Relaxed structures from a DFT study of these cases:
- tris(dimethylamino)(methyl)silane adsorbed on bare Cu(111)
- the reaction SiMe(NMe2)3 → C7H20N3Si* + H* (by C-H scission; SiMe(NMe2)3 = tris(dimethylamino)(methyl)silane) on bare Cu(111)
- the reaction SiMe(NMe2)3 → SiMe(NMe2)2* + NMe2* (SiMe(NMe2)3 = tris(dimethylamino)(methyl)silane) on bare Cu(111)

They can include metastable forms and reference structures, such as a clean host or a free molecule. Learned potentials proposed many of the starting structures, and made any amorphous part.

A slab (C7Cu64H21N3Si), relaxed in r2SCAN+rVV10 with the first 32 atoms held:
96
Lattice="10.07 0 0 -5.035 8.7209 0 0 0 27.5" pbc="T T F"
Cu 0 1.454 6
Cu 2.518 1.454 6
Cu 5.035 1.454 6
Cu 7.552 1.454 6
Cu -1.259 3.634 6
Cu 1.259 3.634 6
Cu 3.776 3.634 6
Cu 6.294 3.634 6
Cu -2.518 5.814 6
Cu 0 5.814 6
Cu 2.518 5.814 6
Cu 5.035 5.814 6
Cu -3.776 7.994 6
Cu -1.259 7.994 6
Cu 1.259 7.994 6
Cu 3.776 7.994 6
Cu 1.259 0.727 8.056
Cu 3.776 0.727 8.056
Cu 6.294 0.727 8.056
Cu 8.811 0.727 8.056
Cu 0 2.907 8.056
Cu 2.518 2.907 8.056
Cu 5.035 2.907 8.056
Cu 7.552 2.907 8.056
Cu -1.259 5.087 8.056
Cu 1.259 5.087 8.056
Cu 3.776 5.087 8.056
Cu 6.294 5.087 8.056
Cu -2.518 7.267 8.056
Cu 0 7.267 8.056
Cu 2.518 7.267 8.056
Cu 5.035 7.267 8.056
Cu 2.507 0.004 10.087
Cu 5.027 0.006 10.085
Cu 7.55 0.001 10.077
Cu 10.061 0.003 10.084
Cu -1.263 2.211 10.129
Cu 1.25 2.186 10.085
Cu 3.766 2.186 10.091
Cu 6.285 2.184 10.085
Cu -2.508 4.353 10.13
Cu 2.508 4.364 10.085
Cu 5.026 4.367 10.087
Cu -1.248 6.536 10.13
Cu 1.23 6.529 10.129
Cu 3.769 6.546 10.085
Cu 6.289 6.543 10.086
Cu -0.03 4.377 10.187
Cu 0.005 1.438 12.099
Cu 7.533 1.441 12.096
Cu 2.515 1.456 12.134
Cu 5.02 1.462 12.121
Cu 1.282 3.621 12.105
Cu 3.773 3.635 12.135
Cu 6.263 3.636 12.104
Cu -2.539 5.826 12.107
Cu 2.532 5.817 12.101
Cu 5.026 5.819 12.126
Cu -3.785 7.999 12.125
Cu -1.277 8.019 12.104
Cu 1.259 8.017 12.096
Cu 3.77 7.997 12.125
Cu -1.274 3.629 12.347
Cu -0.005 5.83 12.344
H -3.015 6.1 14.369
H -0.44 1.514 14.454
H 2.232 6.196 14.459
H 7.397 1.838 14.613
H 0.814 7.951 14.614
N -1.291 3.425 14.695
H 6.648 3.43 14.688
N 0.156 5.952 14.703
H -0.937 7.781 14.69
H 0.737 2.776 14.789
H 1.75 4.54 14.8
C -0.264 2.425 15.041
C 1.54 5.581 15.049
C 7.476 2.831 15.069
C 0.001 7.377 15.072
C -2.724 5.922 15.412
Si -1.118 5.002 15.51
H 6.531 5.365 15.877
H -2.661 6.899 15.894
H -0.31 2.153 16.104
H 1.752 5.762 16.111
H 7.383 2.719 16.161
H 0.05 7.519 16.164
H 1.079 3.759 16.962
N -0.754 4.789 17.189
C 0.413 4.123 17.739
H -2.495 5.762 17.877
C -1.618 5.249 18.262
H 0.119 3.264 18.358
H 0.988 4.806 18.381
H -1.96 4.407 18.879
H -1.082 5.942 18.925

A slab (C7Cu64H21N3Si), relaxed in r2SCAN+rVV10 with the first 32 atoms held:
96
Lattice="10.07 0 0 -5.035 8.7209 0 0 0 27.5" pbc="T T F"
Cu 0 1.454 6
Cu 2.518 1.454 6
Cu 5.035 1.454 6
Cu 7.552 1.454 6
Cu -1.259 3.634 6
Cu 1.259 3.634 6
Cu 3.776 3.634 6
Cu 6.294 3.634 6
Cu -2.518 5.814 6
Cu 0 5.814 6
Cu 2.518 5.814 6
Cu 5.035 5.814 6
Cu -3.776 7.994 6
Cu -1.259 7.994 6
Cu 1.259 7.994 6
Cu 3.776 7.994 6
Cu 1.259 0.727 8.056
Cu 3.776 0.727 8.056
Cu 6.294 0.727 8.056
Cu 8.811 0.727 8.056
Cu 0 2.907 8.056
Cu 2.518 2.907 8.056
Cu 5.035 2.907 8.056
Cu 7.552 2.907 8.056
Cu -1.259 5.087 8.056
Cu 1.259 5.087 8.056
Cu 3.776 5.087 8.056
Cu 6.294 5.087 8.056
Cu -2.518 7.267 8.056
Cu 0 7.267 8.056
Cu 2.518 7.267 8.056
Cu 5.035 7.267 8.056
Cu 2.511 0.005 10.084
Cu 5.026 0.004 10.085
Cu 7.545 0.003 10.085
Cu 10.061 0.004 10.085
Cu 1.252 2.182 10.087
Cu 3.769 2.188 10.086
Cu 6.284 2.183 10.087
Cu 8.802 2.183 10.091
Cu -0.01 4.365 10.085
Cu 2.508 4.386 10.128
Cu 5.028 4.386 10.129
Cu 7.546 4.365 10.085
Cu 1.274 6.536 10.128
Cu 6.261 6.536 10.129
Cu -1.267 6.552 10.076
Cu 3.769 6.521 10.188
Cu -0.011 1.467 12.133
Cu 2.508 1.46 12.124
Cu 5.025 1.46 12.126
Cu 7.543 1.466 12.134
Cu -1.269 3.633 12.121
Cu 1.236 3.624 12.102
Cu 3.766 3.627 12.105
Cu 6.297 3.622 12.104
Cu -2.507 5.821 12.096
Cu -0.031 5.821 12.096
Cu -3.776 8.022 12.098
Cu -1.269 8.005 12.126
Cu 1.238 8.023 12.101
Cu 3.765 8.037 12.107
Cu 2.494 5.819 12.339
Cu 5.036 5.82 12.35
H 3.696 3.071 14.369
H -3.627 7.602 14.454
H 1.05 7.561 14.463
H -2.784 5.509 14.606
H 0.251 5.453 14.61
H 1.279 4.027 14.687
H 6.288 4.06 14.674
N 2.307 5.892 14.712
N 5.219 5.903 14.682
H 2.72 7.981 14.812
H 4.758 7.982 14.781
C 5.564 7.294 15.035
C 1.153 5.039 15.072
C 6.387 5.076 15.058
C 1.927 7.274 15.057
C 3.766 3.413 15.41
Si 3.771 5.264 15.507
H 4.675 2.977 15.825
H 2.912 2.989 15.94
H -4.254 7.387 16.1
H 1.658 7.364 16.118
H 1.002 5.005 16.163
H 6.527 5.048 16.151
H 3.712 7.787 16.963
N 3.79 5.685 17.187
C 3.764 7.028 17.738
H 3.909 3.693 17.872
C 3.893 4.709 18.256
H 4.665 7.224 18.337
H 2.898 7.163 18.4
H 4.809 4.864 18.843
H 3.044 4.796 18.948

A slab (C7Cu64H21N3Si), relaxed in r2SCAN+rVV10 with the first 32 atoms held:
96
Lattice="10.07 0 0 -5.035 8.7209 0 0 0 27.5" pbc="T T F"
Cu 0 1.454 6
Cu 2.518 1.454 6
Cu 5.035 1.454 6
Cu 7.552 1.454 6
Cu -1.259 3.634 6
Cu 1.259 3.634 6
Cu 3.776 3.634 6
Cu 6.294 3.634 6
Cu -2.518 5.814 6
Cu 0 5.814 6
Cu 2.518 5.814 6
Cu 5.035 5.814 6
Cu -3.776 7.994 6
Cu -1.259 7.994 6
Cu 1.259 7.994 6
Cu 3.776 7.994 6
Cu 1.259 0.727 8.056
Cu 3.776 0.727 8.056
Cu 6.294 0.727 8.056
Cu 8.811 0.727 8.056
Cu 0 2.907 8.056
Cu 2.518 2.907 8.056
Cu 5.035 2.907 8.056
Cu 7.552 2.907 8.056
Cu -1.259 5.087 8.056
Cu 1.259 5.087 8.056
Cu 3.776 5.087 8.056
Cu 6.294 5.087 8.056
Cu -2.518 7.267 8.056
Cu 0 7.267 8.056
Cu 2.518 7.267 8.056
Cu 5.035 7.267 8.056
Cu 2.509 0.005 10.103
Cu 5.028 0.004 10.101
Cu 7.546 0.003 10.095
Cu 10.06 0.004 10.098
Cu 1.25 2.186 10.101
Cu 3.768 2.184 10.1
Cu 6.286 2.184 10.096
Cu 8.803 2.187 10.105
Cu -0.008 4.363 10.103
Cu 2.509 4.366 10.1
Cu 5.025 4.365 10.097
Cu 7.547 4.364 10.106
Cu -1.267 6.546 10.104
Cu 1.252 6.546 10.098
Cu 3.766 6.546 10.099
Cu 6.286 6.547 10.101
Cu -0.008 1.455 12.132
Cu 2.507 1.463 12.14
Cu 5.026 1.461 12.136
Cu 7.539 1.453 12.13
Cu 1.255 3.639 12.141
Cu 3.763 3.638 12.136
Cu 6.278 3.634 12.125
Cu -2.533 5.822 12.137
Cu -0.002 5.82 12.128
Cu 2.508 5.82 12.142
Cu 5.021 5.824 12.126
Cu -3.791 8.004 12.14
Cu -1.267 8.005 12.137
Cu 1.254 7.999 12.135
Cu 3.764 8.001 12.14
Cu -1.264 3.642 12.151
H -1.035 3.658 14.307
H -1.296 7.91 14.364
H 5.593 5.515 14.65
H 5.165 3.808 14.84
H -3.668 8.306 14.793
H 7.464 3.228 15.026
H -0.481 6.547 15.143
C -1.544 3.339 15.252
C -1.212 7.341 15.311
C 5.176 4.788 15.352
H -1.134 2.349 15.493
H 4.128 5.058 15.543
N -2.498 6.799 15.68
C -3.506 7.838 15.779
H 0.708 4.652 15.881
H 5.613 7.423 16.115
H -0.808 8.05 16.054
N -1.331 4.276 16.319
H -3.211 8.641 16.472
N 5.948 4.761 16.572
C 0.057 4.359 16.72
Si -2.55 5.426 16.74
H 5.529 2.749 17.094
H 0.416 3.388 17.084
C 5.469 3.766 17.511
H 0.187 5.089 17.519
H 4.42 3.953 17.773
H 6.055 3.788 18.43
C -2.25 5.937 18.512
H -1.37 6.583 18.585
H -3.102 6.515 18.877
H -2.095 5.096 19.189

A slab (C7Cu64H21N3Si), relaxed in r2SCAN+rVV10 with the first 32 atoms held:
96
Lattice="10.07 0 0 -5.035 8.7209 0 0 0 27.5" pbc="T T F"
Cu 0 1.454 6
Cu 2.518 1.454 6
Cu 5.035 1.454 6
Cu 7.552 1.454 6
Cu -1.259 3.634 6
Cu 1.259 3.634 6
Cu 3.776 3.634 6
Cu 6.294 3.634 6
Cu -2.518 5.814 6
Cu 0 5.814 6
Cu 2.518 5.814 6
Cu 5.035 5.814 6
Cu -3.776 7.994 6
Cu -1.259 7.994 6
Cu 1.259 7.994 6
Cu 3.776 7.994 6
Cu 1.259 0.727 8.056
Cu 3.776 0.727 8.056
Cu 6.294 0.727 8.056
Cu 8.811 0.727 8.056
Cu 0 2.907 8.056
Cu 2.518 2.907 8.056
Cu 5.035 2.907 8.056
Cu 7.552 2.907 8.056
Cu -1.259 5.087 8.056
Cu 1.259 5.087 8.056
Cu 3.776 5.087 8.056
Cu 6.294 5.087 8.056
Cu -2.518 7.267 8.056
Cu 0 7.267 8.056
Cu 2.518 7.267 8.056
Cu 5.035 7.267 8.056
Cu -0.005 0.025 10.129
Cu 2.512 0.004 10.089
Cu 5.024 0.006 10.09
Cu 7.543 0.019 10.117
Cu 1.232 2.175 10.13
Cu 3.771 2.187 10.085
Cu 6.304 2.178 10.122
Cu -0.007 4.366 10.088
Cu 2.512 4.362 10.083
Cu 5.027 4.364 10.086
Cu 7.545 4.365 10.088
Cu -1.267 6.545 10.093
Cu 1.251 6.547 10.088
Cu 3.771 6.549 10.086
Cu 6.286 6.546 10.09
Cu 8.808 2.167 10.164
Cu 2.527 1.456 12.107
Cu 5.016 1.457 12.119
Cu 3.768 3.642 12.125
Cu -1.267 3.666 12.107
Cu 1.257 3.656 12.106
Cu 6.277 3.653 12.109
Cu -2.526 5.827 12.132
Cu -0.011 5.827 12.133
Cu 2.505 5.816 12.105
Cu 5.028 5.818 12.12
Cu -3.776 7.989 12.117
Cu -1.267 7.996 12.132
Cu 1.237 7.992 12.114
Cu 3.768 7.995 12.106
Cu -0.006 1.462 12.337
Cu 7.539 1.454 12.268
H 3.071 7.653 14.276
H 1.544 3.22 14.419
H 6.226 3.309 14.431
H 2.228 1.026 14.579
H 5.35 1.202 14.728
H -0.089 3.735 14.829
H 7.907 3.69 14.787
H 4.447 6.697 14.837
N 0.227 1.63 14.851
H -3.924 8.419 14.904
N 7.387 1.636 14.972
C 0.688 3.01 15.074
C 7.068 3.063 15.094
C 1.351 0.729 15.167
C 3.533 7.215 15.168
H 1.293 8.526 15.174
C 6.191 0.87 15.349
H 2.839 6.452 15.55
Si 8.864 1.182 15.814
H 1.018 3.171 16.111
H 6.769 3.336 16.118
H 1.633 0.773 16.233
N 3.8 8.229 16.162
H 5.916 1.024 16.404
H 5.377 7.179 17.111
H -1.213 3.173 17.298
C 4.416 7.659 17.346
C -1.105 2.097 17.443
H 3.762 6.892 17.778
H -0.153 1.939 17.953
H 8.166 1.771 18.113
H 4.591 8.417 18.107

A slab (C7Cu64H21N3Si), relaxed in r2SCAN+rVV10 with the first 32 atoms held:
96
Lattice="10.07 0 0 -5.035 8.7209 0 0 0 27.5" pbc="T T F"
Cu 0 1.454 6
Cu 2.518 1.454 6
Cu 5.035 1.454 6
Cu 7.552 1.454 6
Cu -1.259 3.634 6
Cu 1.259 3.634 6
Cu 3.776 3.634 6
Cu 6.294 3.634 6
Cu -2.518 5.814 6
Cu 0 5.814 6
Cu 2.518 5.814 6
Cu 5.035 5.814 6
Cu -3.776 7.994 6
Cu -1.259 7.994 6
Cu 1.259 7.994 6
Cu 3.776 7.994 6
Cu 1.259 0.727 8.056
Cu 3.776 0.727 8.056
Cu 6.294 0.727 8.056
Cu 8.811 0.727 8.056
Cu 0 2.907 8.056
Cu 2.518 2.907 8.056
Cu 5.035 2.907 8.056
Cu 7.552 2.907 8.056
Cu -1.259 5.087 8.056
Cu 1.259 5.087 8.056
Cu 3.776 5.087 8.056
Cu 6.294 5.087 8.056
Cu -2.518 7.267 8.056
Cu 0 7.267 8.056
Cu 2.518 7.267 8.056
Cu 5.035 7.267 8.056
Cu 5.021 0.003 10.111
Cu 7.544 0.005 10.094
Cu 10.062 0.005 10.089
Cu 1.248 2.183 10.089
Cu 3.77 2.186 10.094
Cu 6.287 2.185 10.098
Cu 8.802 2.186 10.091
Cu -0.01 4.38 10.118
Cu 2.511 4.365 10.093
Cu 5.028 4.365 10.099
Cu 7.542 4.366 10.094
Cu -1.26 6.546 10.13
Cu 1.241 6.54 10.12
Cu 3.769 6.547 10.094
Cu 6.287 6.542 10.093
Cu -2.517 8.718 10.109
Cu -0.016 1.458 12.119
Cu 2.506 1.467 12.113
Cu 5.028 1.468 12.131
Cu 7.544 1.46 12.139
Cu -1.281 3.633 12.119
Cu 1.255 3.632 12.113
Cu 3.77 3.64 12.136
Cu 6.282 3.639 12.139
Cu -2.539 5.812 12.131
Cu 2.52 5.818 12.118
Cu 5.025 5.819 12.137
Cu -3.797 7.993 12.113
Cu 1.259 8.012 12.123
Cu 3.768 8.003 12.132
Cu -0.016 5.827 12.236
Cu -1.262 7.996 12.192
H 2.277 0.807 14.402
H 0.946 3.852 14.41
H 2.282 5.699 14.495
H 4.617 1.269 14.577
H -2.926 5.426 14.725
H -3.4 7.935 14.801
H -0.748 3.874 14.899
H 1.675 7.291 14.935
C 0.238 4.27 15.143
N 0.256 5.728 15.053
C -2.697 8.702 15.129
C 1.62 6.233 15.193
N -1.335 8.194 15.182
C 4.63 0.569 15.426
H 5.651 0.21 15.547
C -2.59 5.614 15.751
Si -1.027 6.618 15.857
H 1.994 0.387 16.096
H 0.542 3.884 16.128
H -2.454 4.644 16.235
H 2.03 6.095 16.204
H 4.362 1.142 16.326
H -3.4 6.124 16.278
N -0.516 6.892 17.49
H 0.723 5.203 17.662
H -1.791 8.546 17.73
C 0.163 5.893 18.289
C -1.248 7.819 18.332
H -0.537 5.302 18.901
H 0.874 6.369 18.976
H -1.978 7.304 18.976
H -0.564 8.37 18.989

A slab (C7Cu64H21N3Si), relaxed in r2SCAN+rVV10 with the first 32 atoms held:
96
Lattice="10.07 0 0 -5.035 8.7209 0 0 0 27.5" pbc="T T F"
Cu 0 1.454 6
Cu 2.518 1.454 6
Cu 5.035 1.454 6
Cu 7.552 1.454 6
Cu -1.259 3.634 6
Cu 1.259 3.634 6
Cu 3.776 3.634 6
Cu 6.294 3.634 6
Cu -2.518 5.814 6
Cu 0 5.814 6
Cu 2.518 5.814 6
Cu 5.035 5.814 6
Cu -3.776 7.994 6
Cu -1.259 7.994 6
Cu 1.259 7.994 6
Cu 3.776 7.994 6
Cu 1.259 0.727 8.056
Cu 3.776 0.727 8.056
Cu 6.294 0.727 8.056
Cu 8.811 0.727 8.056
Cu 0 2.907 8.056
Cu 2.518 2.907 8.056
Cu 5.035 2.907 8.056
Cu 7.552 2.907 8.056
Cu -1.259 5.087 8.056
Cu 1.259 5.087 8.056
Cu 3.776 5.087 8.056
Cu 6.294 5.087 8.056
Cu -2.518 7.267 8.056
Cu 0 7.267 8.056
Cu 2.518 7.267 8.056
Cu 5.035 7.267 8.056
Cu 2.517 0.005 10.102
Cu 7.529 0.015 10.135
Cu 10.059 0.006 10.091
Cu 1.253 2.189 10.094
Cu 3.77 2.185 10.096
Cu 6.283 2.178 10.088
Cu 8.802 2.179 10.09
Cu -0.022 4.358 10.12
Cu 2.506 4.371 10.091
Cu 5.044 4.352 10.115
Cu 7.546 4.365 10.089
Cu -1.26 6.546 10.099
Cu 3.762 6.543 10.084
Cu 6.285 6.545 10.094
Cu 1.253 6.565 10.121
Cu 0.01 8.713 10.128
Cu 0.011 1.455 12.119
Cu 2.506 1.464 12.131
Cu 4.997 1.464 12.119
Cu 1.251 3.641 12.135
Cu 3.761 3.646 12.133
Cu -2.531 5.835 12.111
Cu -0.013 5.815 12.131
Cu 2.513 5.811 12.12
Cu 5.022 5.817 12.123
Cu -3.789 8.005 12.126
Cu -1.27 7.993 12.136
Cu 3.786 7.993 12.099
Cu 7.547 1.472 12.168
Cu -1.264 3.635 12.187
Cu 6.282 3.64 12.171
Cu 1.262 8.01 12.353
H 7.537 2.916 13.123
H 4.827 1.433 14.348
H -3.183 5.777 14.394
C 1.717 8.115 14.408
H 7.563 0.124 14.462
H 2.086 7.106 14.568
H -3.466 8.171 14.559
H 0.595 5.231 14.933
H -1.862 4.977 15.246
N 0.653 8.45 15.248
C 5.348 1.127 15.287
C -2.582 5.791 15.321
H 6.247 1.748 15.36
N -1.927 7.071 15.477
C -2.878 8.163 15.493
H 2.659 0.407 15.568
C 0.556 5.624 15.956
H 4.689 1.339 16.128
Si -0.329 7.253 16.082
H 6.793 5.578 16.15
H 1.583 5.72 16.318
H -3.593 8.077 16.326
H 0.063 4.875 16.581
H 6.5 0.046 17.657
N -0.447 7.91 17.668
H -2.326 7.051 18.019
C 0.674 8.51 18.362
C -1.514 7.527 18.569
H 5.402 0.708 18.879
H 1.097 7.834 19.119
H -1.924 8.403 19.088
H -1.168 6.822 19.34

A slab (C7Cu64H21N3Si), relaxed in r2SCAN+rVV10 with the first 32 atoms held:
96
Lattice="10.07 0 0 -5.035 8.7209 0 0 0 27.5" pbc="T T F"
Cu 0 1.454 6
Cu 2.518 1.454 6
Cu 5.035 1.454 6
Cu 7.552 1.454 6
Cu -1.259 3.634 6
Cu 1.259 3.634 6
Cu 3.776 3.634 6
Cu 6.294 3.634 6
Cu -2.518 5.814 6
Cu 0 5.814 6
Cu 2.518 5.814 6
Cu 5.035 5.814 6
Cu -3.776 7.994 6
Cu -1.259 7.994 6
Cu 1.259 7.994 6
Cu 3.776 7.994 6
Cu 1.259 0.727 8.056
Cu 3.776 0.727 8.056
Cu 6.294 0.727 8.056
Cu 8.811 0.727 8.056
Cu 0 2.907 8.056
Cu 2.518 2.907 8.056
Cu 5.035 2.907 8.056
Cu 7.552 2.907 8.056
Cu -1.259 5.087 8.056
Cu 1.259 5.087 8.056
Cu 3.776 5.087 8.056
Cu 6.294 5.087 8.056
Cu -2.518 7.267 8.056
Cu 0 7.267 8.056
Cu 2.518 7.267 8.056
Cu 5.035 7.267 8.056
Cu -0.001 0.002 10.074
Cu 2.515 0.005 10.089
Cu 7.549 0.035 10.124
Cu 1.259 2.212 10.104
Cu 3.767 2.185 10.077
Cu 6.3 2.171 10.103
Cu 8.801 2.189 10.143
Cu -2.5 4.349 10.119
Cu 2.493 4.384 10.122
Cu 5.018 4.367 10.07
Cu -3.775 6.543 10.073
Cu -1.249 6.535 10.094
Cu 1.266 6.526 10.13
Cu 3.741 6.533 10.114
Cu -0.006 8.717 10.079
Cu -0.029 4.335 10.152
Cu 6.227 3.665 12.049
Cu 0.057 1.42 12.076
Cu 2.529 1.448 12.117
Cu 5.008 1.438 12.103
Cu 3.765 3.612 12.089
Cu -2.52 5.825 12.105
Cu -0.017 5.802 12.139
Cu 5.058 5.836 12.079
Cu -3.761 7.984 12.12
Cu -1.26 7.99 12.121
Cu 1.237 8.009 12.1
Cu 3.797 8.01 12.085
Cu 1.262 3.648 12.235
Cu 7.524 1.44 12.27
Cu -1.278 3.604 12.341
Cu 2.55 5.841 12.307
N 8.033 2.505 13.891
H 6.277 3.69 14.112
H -0.327 1.306 14.283
H 2.088 1.704 14.306
Si 1.382 4.569 14.378
N 2.705 5.828 14.45
H 4.171 4.314 14.571
H 4.812 5.973 14.583
H -0.387 6.377 14.56
C 6.959 3.065 14.707
H 1.524 7.573 14.668
C 8.951 1.845 14.818
H 3.269 7.817 14.783
C 3.995 5.329 14.936
C 2.451 7.139 15.047
H -0.977 4.802 15.051
C -0.115 5.469 15.107
H 6.355 2.273 15.177
C 2.247 2.007 15.347
H 8.415 1.117 15.443
H -0.633 2.569 15.487
H 7.356 3.707 15.509
H 3.317 1.872 15.572
N 1.813 3.363 15.555
H 1.682 1.308 15.982
H 4.02 5.31 16.034
H 2.394 7.079 16.144
H 0.041 5.747 16.155
C 1.924 3.737 16.953
H 1.725 4.799 17.099
H 2.934 3.533 17.336
H 1.216 3.172 17.577
